Relaxed structures from a DFT study of an N dangling bond (backed by two Si) near the interface of Si4O5N2 on Si(001)

They can include metastable forms and reference structures, such as a clean host or a free molecule. Learned potentials proposed many of the starting structures, and made any amorphous part.

A periodic cell (H11N44O108Si308, charge -1), relaxed in HSE06:
471
Lattice="11.5491 11.5491 0 -11.5491 11.5491 0 -0.5436 -0.5228 28.8671" pbc="T T T"
O -0.64 18.841 0.141
O -0.639 7.28 0.164
O -11.157 11.351 0.338
O 0.388 11.352 0.337
O -8.247 11.317 0.355
O 3.299 11.319 0.355
Si -1.253 11.419 0.524
Si 10.298 11.411 0.521
Si -2.25 3.83 0.57
O 5.108 6.021 0.635
Si 4.942 11.243 0.629
Si -6.605 11.25 0.635
Si -2.25 15.38 0.575
O 5.149 17.581 0.618
Si 2.201 3.564 0.664
Si -6.979 7.54 0.68
Si 4.571 7.54 0.678
Si 2.193 15.116 0.66
Si -6.362 14.839 0.816
Si 5.179 14.838 0.83
Si -2.078 7.444 1.001
Si 2.273 7.587 1.047
Si -2.089 18.992 0.963
Si 2.269 19.135 1.038
Si -9.704 11.351 1.145
Si 1.843 11.352 1.144
Si -1.986 13.338 1.835
Si 9.566 13.335 1.828
O -6.001 8.072 1.869
O 5.551 8.07 1.868
Si 1.801 5.523 2.048
Si -1.995 9.572 1.975
Si 9.555 9.56 1.963
Si 1.793 17.074 2.043
Si -6.066 13.015 2.135
Si 5.481 13.007 2.137
Si -6.091 16.776 2.058
Si 5.465 16.784 2.053
Si -2.168 5.511 2.228
Si -9.704 13.381 2.247
Si 1.841 13.382 2.244
Si -2.166 17.073 2.218
Si -6.017 9.665 2.302
Si 5.535 9.661 2.299
Si 1.814 9.423 2.401
Si 1.816 20.97 2.399
Si -3.97 13.267 3.27
Si 7.581 13.269 3.267
Si -0.191 1.859 3.422
Si -4.155 5.598 3.424
Si -0.147 5.556 3.437
Si -3.933 9.648 3.399
Si 7.621 9.647 3.393
Si -0.192 13.408 3.424
Si -4.154 17.15 3.415
Si -0.153 17.107 3.434
Si 3.648 5.557 3.532
Si -0.213 9.453 3.531
Si 3.646 17.109 3.521
Si -0.215 21 3.523
Si -7.846 13.272 3.64
Si 3.7 13.273 3.639
Si -7.861 9.566 3.754
Si 3.69 9.566 3.752
Si -4.05 7.605 4.711
Si 7.499 7.605 4.707
Si -4.051 15.198 4.738
Si 7.497 15.194 4.741
Si -0.194 7.494 4.822
Si -0.186 11.448 4.793
Si 11.363 11.445 4.789
Si -3.968 11.482 4.824
Si 7.583 11.48 4.819
Si -0.194 19.044 4.819
Si -0.172 3.701 4.869
Si 3.698 7.513 4.887
Si -7.851 15.23 4.931
Si 3.699 15.233 4.925
Si -0.172 15.253 4.868
Si 3.698 19.062 4.885
Si -7.908 11.449 5.062
Si 3.642 11.448 5.06
Si -2.143 7.529 6.142
Si -2.144 19.079 6.139
Si -2.136 3.697 6.169
Si 1.745 3.68 6.246
Si 1.735 7.533 6.194
Si -5.908 7.554 6.19
Si 5.643 7.555 6.189
Si -5.891 11.425 6.227
Si -2.074 11.443 6.197
Si 5.66 11.425 6.224
Si 9.476 11.442 6.194
Si -5.902 15.22 6.221
Si -2.137 15.247 6.167
Si 1.746 15.231 6.242
Si 5.645 15.22 6.221
Si 1.734 19.082 6.192
Si -9.884 11.434 6.259
Si 1.667 11.434 6.26
Si -2.13 5.627 7.545
Si -2.105 9.478 7.512
Si 1.709 9.474 7.54
Si 9.444 9.478 7.51
Si -2.13 17.177 7.543
Si 1.71 21.024 7.538
Si 1.722 1.778 7.619
Si -5.9 5.625 7.557
Si 1.746 5.627 7.583
Si -5.93 9.481 7.556
Si 5.62 9.481 7.554
Si -5.922 13.315 7.598
Si -2.096 13.341 7.575
Si 1.723 13.329 7.617
Si 5.626 13.314 7.597
Si 9.453 13.339 7.575
Si -5.9 17.175 7.556
Si 1.746 17.177 7.582
Si -0.194 5.632 8.927
Si 3.7 5.633 8.918
Si -7.899 9.497 8.871
Si -4.009 9.49 8.911
Si -0.192 9.487 8.904
Si 3.651 9.497 8.87
Si 7.54 9.49 8.91
Si -7.869 13.301 8.922
Si -4.013 13.307 8.947
Si 3.68 13.301 8.922
Si 7.536 13.307 8.946
Si -0.195 17.182 8.926
Si 3.699 17.182 8.918
Si -0.192 21.036 8.903
Si -0.187 1.779 8.962
Si -4.015 5.63 8.951
Si -0.186 13.329 8.96
Si -4.014 17.18 8.95
Si -0.174 -0.162 10.313
Si -4.025 3.682 10.275
Si -0.173 3.697 10.294
Si -7.888 7.598 10.253
Si -4.017 7.583 10.28
Si -0.174 7.589 10.271
Si 3.661 7.598 10.253
Si 7.533 7.583 10.28
Si -7.888 11.381 10.285
Si -4.023 11.389 10.322
Si -0.174 11.388 10.312
Si 3.661 11.381 10.284
Si 7.526 11.389 10.322
Si -7.863 15.226 10.26
Si -4.026 15.232 10.275
Si -0.173 15.247 10.293
Si 3.686 15.226 10.26
Si -0.173 19.138 10.27
Si -2.11 3.646 11.614
Si 1.773 3.661 11.633
Si -2.086 7.61 11.626
Si -5.966 7.664 11.606
Si 5.583 7.663 11.605
Si -5.949 15.234 11.625
Si -2.11 15.196 11.614
Si 1.773 15.21 11.632
Si 5.6 15.234 11.624
Si -2.085 19.159 11.626
Si 1.748 7.562 11.65
Si -9.785 11.38 11.685
Si -5.982 11.39 11.662
Si -2.092 11.395 11.683
Si 1.764 11.379 11.685
Si 5.567 11.39 11.662
Si 9.457 11.395 11.683
Si 1.747 19.112 11.65
Si -2.064 5.617 12.835
Si -6.009 5.696 12.837
Si 5.54 5.697 12.838
Si -2.064 17.166 12.835
Si 1.759 5.591 12.957
Si -5.982 13.31 13.015
Si 5.566 13.31 13.014
Si 1.758 17.14 12.957
Si -2.103 1.764 13.052
Si 1.748 1.758 13.055
Si -9.746 9.463 13.077
Si -5.932 9.525 13.11
Si -2.1 9.496 13.074
Si 1.803 9.463 13.077
Si 5.617 9.525 13.11
Si 9.449 9.496 13.074
Si -2.103 13.314 13.052
Si 1.748 13.307 13.054
Si -4.031 5.777 14.027
Si -4.031 17.328 14.027
Si -0.21 5.442 14.242
Si -0.21 16.992 14.242
Si 3.699 5.675 14.299
Si 3.699 17.224 14.298
Si -0.182 1.711 14.436
Si -0.152 9.421 14.396
Si -4.065 13.278 14.376
Si -0.181 13.262 14.435
Si 7.483 13.277 14.376
Si -7.874 13.364 14.431
Si 3.674 13.364 14.429
Si -0.151 20.971 14.396
Si -7.836 9.46 14.523
Si 3.713 9.459 14.522
Si -3.992 9.628 14.514
Si 7.557 9.627 14.512
Si -4.219 3.866 15.274
Si -4.218 15.416 15.274
Si -0.122 7.363 15.526
Si -0.122 18.913 15.524
Si -4.015 7.543 15.577
Si -4.014 19.092 15.576
Si 3.608 3.812 15.736
Si 3.606 15.362 15.735
Si -0.266 3.619 15.825
Si -11.735 11.317 15.805
Si -0.187 11.317 15.803
Si -7.818 11.452 15.811
Si 3.73 11.452 15.808
Si -0.267 15.168 15.825
Si -7.806 7.468 15.863
Si 3.745 7.469 15.865
Si -3.931 11.541 16.055
Si 7.618 11.54 16.053
Si -2.485 3.863 16.741
Si -2.485 15.415 16.741
Si -2.063 7.076 16.769
Si -5.927 15.997 16.783
Si 5.621 15.995 16.783
Si -2.061 18.629 16.77
Si -5.76 6.796 16.939
Si 5.792 6.798 16.943
Si 1.695 6.876 16.916
Si 1.693 18.427 16.918
Si -9.804 11.74 17.018
Si 1.744 11.738 17.015
H -9.825 13.239 17.004
H 1.723 13.237 17.003
Si 1.702 4.372 17.056
Si 1.7 15.922 17.056
Si -5.978 11.517 17.31
Si 5.57 11.515 17.306
N -2.258 5.426 17.414
N -2.253 16.979 17.408
Si -1.871 11.513 17.472
Si 9.677 11.512 17.474
O -3.257 2.754 17.755
O -3.257 14.305 17.753
O 1.39 7.833 18.221
O -6.192 10.121 18.203
O 5.351 10.119 18.197
O 1.391 19.393 18.216
O -5.512 15.498 18.324
O 6.038 15.497 18.326
N -1.792 7.635 18.403
O -2.082 10.229 18.44
O 9.465 10.232 18.443
N -5.91 12.901 18.419
N 5.639 12.898 18.419
N -1.788 19.188 18.401
O -1.309 1.113 18.533
O 1.978 3.712 18.54
O -5.249 6.975 18.492
O 6.304 6.978 18.492
O -1.309 12.661 18.531
O 1.982 15.254 18.535
Si -4.653 14.147 18.593
Si 6.895 14.144 18.592
Si -1.854 6.014 18.949
Si -1.852 17.564 18.948
Si -2.164 8.941 19.413
Si -9.705 11.502 19.357
Si 1.843 11.501 19.353
Si -2.169 20.489 19.415
O -0.425 5.457 19.465
Si -7.124 9.949 19.548
Si 4.427 9.947 19.546
O -0.417 17.011 19.454
O -8.13 8.675 19.556
O 3.419 8.672 19.554
N -7.99 11.453 19.603
N 3.557 11.452 19.602
Si 1.815 8.373 19.678
Si 1.813 19.924 19.678
Si -7.012 12.877 19.79
Si 4.534 12.875 19.787
N 1.044 1.492 19.939
Si -4.408 7.071 19.88
N 1.044 13.037 19.938
Si -4.407 18.615 19.887
Si -0.68 1.317 20.036
Si 1.921 3.044 20.022
N -3.749 8.674 20.012
N 7.796 8.674 20.01
N -10.356 9.993 20.042
N 1.193 9.989 20.039
Si -0.682 12.865 20.037
Si 1.917 14.592 20.021
N -3.064 5.936 20.128
O -4.145 13.857 20.087
O 7.404 13.855 20.089
N -3.063 17.482 20.118
N -8.071 14.075 20.566
N 3.475 14.073 20.566
O 1.358 7.106 20.671
O -1.167 9.024 20.74
O 1.363 18.655 20.665
O -1.168 20.58 20.739
Si 0.442 5.712 20.818
O -6.139 9.709 20.803
O 5.411 9.717 20.8
O -4 11.248 20.817
O 7.552 11.245 20.822
Si 0.438 17.262 20.817
O -1.401 2.483 20.905
H -5.413 6.846 20.921
H 6.128 6.839 20.918
O -0.932 11.528 20.895
O 10.619 11.536 20.904
O -1.397 14.026 20.907
O 1.319 4.302 20.959
O 1.321 15.852 20.953
Si -4.538 9.747 21.071
Si 7.011 9.738 21.082
Si -0.09 10.186 21.172
Si -4.501 12.743 21.232
Si 7.044 12.733 21.227
Si -0.092 21.737 21.176
N -6.183 12.718 21.331
N 5.364 12.72 21.33
Si -2.535 5.656 21.736
Si -2.537 17.21 21.737
N -0.8 5.889 22.033
N -0.795 17.442 22.024
H -8.639 12.068 22.074
H 2.903 12.066 22.08
Si -7.667 13.165 22.073
Si 3.877 13.16 22.069
O -2.908 4.159 22.212
O -2.892 15.71 22.181
Si -2.298 2.67 22.268
Si -2.3 14.23 22.273
O -3.551 13.205 22.443
O 7.981 13.218 22.447
O -3.448 18.286 22.517
O -3.471 6.691 22.559
O -4.247 9.262 22.6
O 7.294 9.265 22.606
O -10.997 10.368 22.663
O 0.55 10.362 22.661
Si -4.338 7.814 23.322
Si 7.22 7.807 23.338
O -5.925 7.433 23.376
O 5.628 7.44 23.375
O -1.397 2.44 23.578
O -7.604 13.588 23.641
O 3.955 13.588 23.639
O -1.381 13.985 23.569
H 1.268 4.755 23.729
Si -0.595 6.17 23.727
H 1.227 16.286 23.74
Si -0.608 17.734 23.722
O -0.737 19.327 24.043
O -0.758 7.749 24.094
Si -10.54 10.887 24.161
Si 1.006 10.887 24.158
N 0.845 5.459 24.316
O 3.23 8.086 24.348
N 0.85 17.03 24.309
H -4.473 4.372 24.356
O -1.919 5.545 24.448
O -8.327 8.088 24.355
O -9.042 11.496 24.368
O 2.505 11.499 24.362
O -1.905 17.117 24.453
O 0.042 0.547 24.608
O 0.037 12.088 24.612
Si -6.848 7.514 24.704
Si 4.712 7.491 24.708
N -3.734 7.752 24.923
Si -7.968 12.598 24.918
Si 3.584 12.59 24.914
Si -1.071 13.21 24.945
N -3.705 19.311 24.918
Si -1.066 1.659 24.951
N 0.883 9.484 25.125
N -4.481 16.497 25.105
N 0.877 21.036 25.13
N -4.441 4.954 25.179
Si -3.173 6.096 25.317
Si -3.249 17.545 25.296
Si -0.654 20.302 25.337
O -6.94 6.029 25.384
O 4.579 6.043 25.425
Si -0.637 8.758 25.364
O -6.648 11.81 25.431
O 4.908 11.815 25.426
Si 2.203 8.494 25.546
O -1.766 9.904 25.471
O 9.797 9.925 25.461
Si -9.364 8.495 25.557
O -2.335 12.458 25.62
O 9.212 12.468 25.625
N -6.181 8.619 25.84
N 5.373 8.625 25.833
O -0.534 2.768 25.988
Si 1.345 5.546 25.968
Si -4.501 8.836 26.046
Si 7.062 8.814 26.032
N 7.27 10.55 26.048
N -4.284 10.555 26.044
O -0.534 14.307 25.989
Si 1.33 17.096 25.964
O -8.511 13.514 26.131
O 3.043 13.511 26.128
Si -5.747 16.698 26.118
Si -5.813 5.147 26.179
O 1.791 7.076 26.219
O 1.807 18.618 26.227
Si -2.654 11.014 26.268
Si 8.896 11.012 26.266
O 2.456 4.462 26.402
O 2.467 16.019 26.389
O -0.657 7.916 26.738
O -8.601 9.363 26.674
O 2.954 9.366 26.667
Si -5.63 11.475 26.664
Si 5.924 11.457 26.66
O -0.664 19.441 26.696
N -6.452 15.237 26.807
N 5.094 15.229 26.806
N -2.678 6.171 26.938
N -2.696 17.688 26.929
N -0.007 5.25 27.005
Si 3.397 14.846 27.013
Si -8.126 14.854 27.008
N -0.009 16.793 27.007
Si -7.106 9.101 27.191
Si 4.453 9.094 27.18
O -5.08 12.845 27.319
O 6.463 12.846 27.308
Si -0.406 15.157 27.348
Si -0.405 3.611 27.352
O -5.249 6.029 27.43
Si -1.089 6.51 27.427
Si -1.122 18.048 27.399
O -5.302 17.559 27.492
O -4.101 8.381 27.558
O 7.445 8.365 27.552
Si -3.918 6.799 27.946
N -6.461 10.539 27.894
N 5.084 10.54 27.891
O -2.331 11.01 27.863
O 9.226 11.019 27.86
Si -5.48 14.319 27.913
Si 6.063 14.296 27.937
Si -3.947 18.316 27.919
O 0.687 2.843 28.246
O 0.715 14.392 28.218
O -1.693 3.59 28.296
O -7.175 7.901 28.256
O 4.356 7.919 28.267
O -1.667 15.109 28.323
O -4.138 3.422 28.517
O -4.128 14.962 28.522
H 1.208 18.845 28.549
H 1.202 7.294 28.56
N -8.369 14.538 28.728
N 3.182 14.547 28.731
